Relaxed point defects in TiWSi (Pnma)

Each is one defect in a periodic cell, named by the atoms that it adds and removes. Nearby atoms may have rearranged, and its site needn't be the most stable one. Unless it was free, the lattice is the bulk crystal's, which may come from another functional.

One Ti vacancy (Si16Ti15W16), relaxed in r2SCAN:
47
Lattice="-6.7046 -6.7381 0 6.7046 -6.7381 0 6.7046 0 8.0567" pbc="T T T"
W 2.43 -10.95 0.504
W 2.44 -7.583 0.519
W 2.446 -4.24 0.496
Si -1.723 -7.579 1.109
Si 5.069 -7.591 1.117
Si -1.665 -4.221 1.125
Si 5.047 -4.198 1.124
W 0.264 -12.593 1.367
Ti 0.301 -9.237 1.373
Ti 0.301 -5.92 1.368
Ti 0.298 -2.555 1.352
Ti 3.66 -9.258 2.668
Ti -3.036 -5.883 2.688
Ti 3.67 -5.909 2.667
Ti 3.668 -2.547 2.69
Si 1.702 -0.825 2.747
Si 1.687 -10.947 2.899
Si 1.683 -7.578 2.926
Si 1.688 -4.229 2.897
W -0.925 -7.582 3.512
W 5.808 -7.585 3.519
W -0.895 -4.216 3.52
W 5.801 -4.213 3.521
W 7.632 -9.235 4.517
W 7.634 -5.925 4.519
W 0.904 -9.274 4.561
W 0.912 -5.901 4.588
Si 5.009 -12.624 5.16
Si 5.054 -9.29 5.193
Si 5.055 -5.888 5.189
Si 5.001 -2.538 5.16
Ti 3.019 -10.937 5.389
Ti 3.098 -7.585 5.404
Ti 9.743 -7.577 5.374
Ti 3.021 -4.243 5.398
Ti 6.436 -10.991 6.741
Ti 6.395 -7.586 6.707
Ti 6.427 -4.186 6.712
Ti 6.344 -0.85 6.687
Si 8.365 -9.267 6.913
Si 8.359 -5.906 6.913
Si 1.711 -9.109 7.04
Si 1.708 -6.112 7.109
W 4.24 -5.886 7.547
W 4.234 -9.274 7.555
W 10.956 -5.901 7.556
W 4.243 -2.525 7.552

One W vacancy (Si16Ti16W15), relaxed in r2SCAN:
47
Lattice="-6.7046 -6.7381 0 6.7046 -6.7381 0 6.7046 0 8.0567" pbc="T T T"
W 2.453 -10.953 0.543
W -4.252 -7.577 0.543
W 2.441 -7.563 0.503
W 2.441 -4.229 0.503
Si -1.638 -7.595 1.123
Si -1.638 -4.197 1.123
Si 5.016 -7.593 1.157
Si 5.016 -4.199 1.157
Ti 0.328 -5.896 1.344
Ti 0.346 -9.29 1.365
Ti 6.97 -5.896 1.365
Ti 0.346 -2.501 1.365
Ti -2.967 -5.896 2.629
Ti 3.639 -9.299 2.694
Ti 3.679 -5.896 2.685
Ti 3.639 -2.493 2.694
Si 1.707 -7.574 2.889
Si 1.707 -4.217 2.889
Si 1.657 -11.132 3.035
Si 8.361 -7.398 3.035
W -0.879 -7.578 3.519
W 5.841 -7.583 3.522
W -0.879 -4.214 3.519
W 5.841 -4.209 3.522
W 7.624 -9.282 4.525
W 0.919 -9.248 4.525
W 0.921 -5.896 4.548
Si 5.007 -12.634 5.143
Si 5.031 -9.257 5.15
Si 5.09 -5.896 5.137
Si 5.031 -2.535 5.15
Ti 3.068 -10.921 5.388
Ti 3.062 -7.559 5.395
Ti 9.773 -7.609 5.388
Ti 3.062 -4.232 5.395
Ti 6.401 -10.96 6.699
Ti 6.401 -7.603 6.719
Ti 6.401 -4.189 6.719
Ti 6.401 -0.832 6.699
Si 8.357 -5.896 6.835
Si 1.678 -9.253 6.924
Si 8.383 -9.277 6.924
Si 1.683 -5.896 6.949
W 4.263 -9.265 7.545
W 4.293 -5.896 7.536
W 10.961 -5.896 7.542
W 4.263 -2.527 7.545

One Si vacancy (Si15Ti16W16), relaxed in r2SCAN:
47
Lattice="-6.7046 -6.7381 0 6.7046 -6.7381 0 6.7046 0 8.0567" pbc="T T T"
W 2.431 -10.945 0.507
W -4.274 -7.585 0.507
W 2.414 -7.501 0.46
W 2.414 -4.291 0.46
Si -1.672 -7.591 1.129
Si 5.013 -7.567 1.129
Si -1.672 -4.201 1.129
Si 5.013 -4.224 1.129
Ti 0.307 -12.634 1.351
Ti 0.303 -9.275 1.352
Ti 0.303 -5.896 1.397
Ti 0.303 -2.517 1.352
Ti 3.647 -9.252 2.667
Ti -3.032 -5.896 2.663
Ti 3.65 -5.896 2.687
Ti 3.647 -2.539 2.667
Si 1.685 -10.97 2.916
Si 1.683 -7.574 2.873
Si 1.683 -4.217 2.873
Si 1.685 -0.822 2.916
W -0.915 -7.583 3.518
W 5.81 -7.563 3.522
W -0.915 -4.209 3.518
W 5.81 -4.229 3.522
W 0.912 -9.257 4.531
W 7.617 -9.273 4.531
W 0.899 -5.896 4.543
W 7.653 -5.896 4.622
Si 5.023 -12.634 5.17
Si 5.03 -9.253 5.165
Si 5.03 -5.896 5.173
Si 5.03 -2.538 5.165
Ti 3.059 -10.943 5.354
Ti 3.041 -7.58 5.375
Ti 9.763 -7.587 5.354
Ti 3.041 -4.212 5.375
Ti 6.409 -10.943 6.702
Ti 6.408 -7.545 6.713
Ti 6.408 -4.247 6.713
Ti 6.409 -0.848 6.702
Si 1.666 -9.302 6.916
Si 8.371 -9.228 6.916
Si 1.67 -5.896 6.923
W 4.244 -9.27 7.548
W 10.913 -5.896 7.541
W 4.244 -2.521 7.548
W 4.257 -5.896 7.557
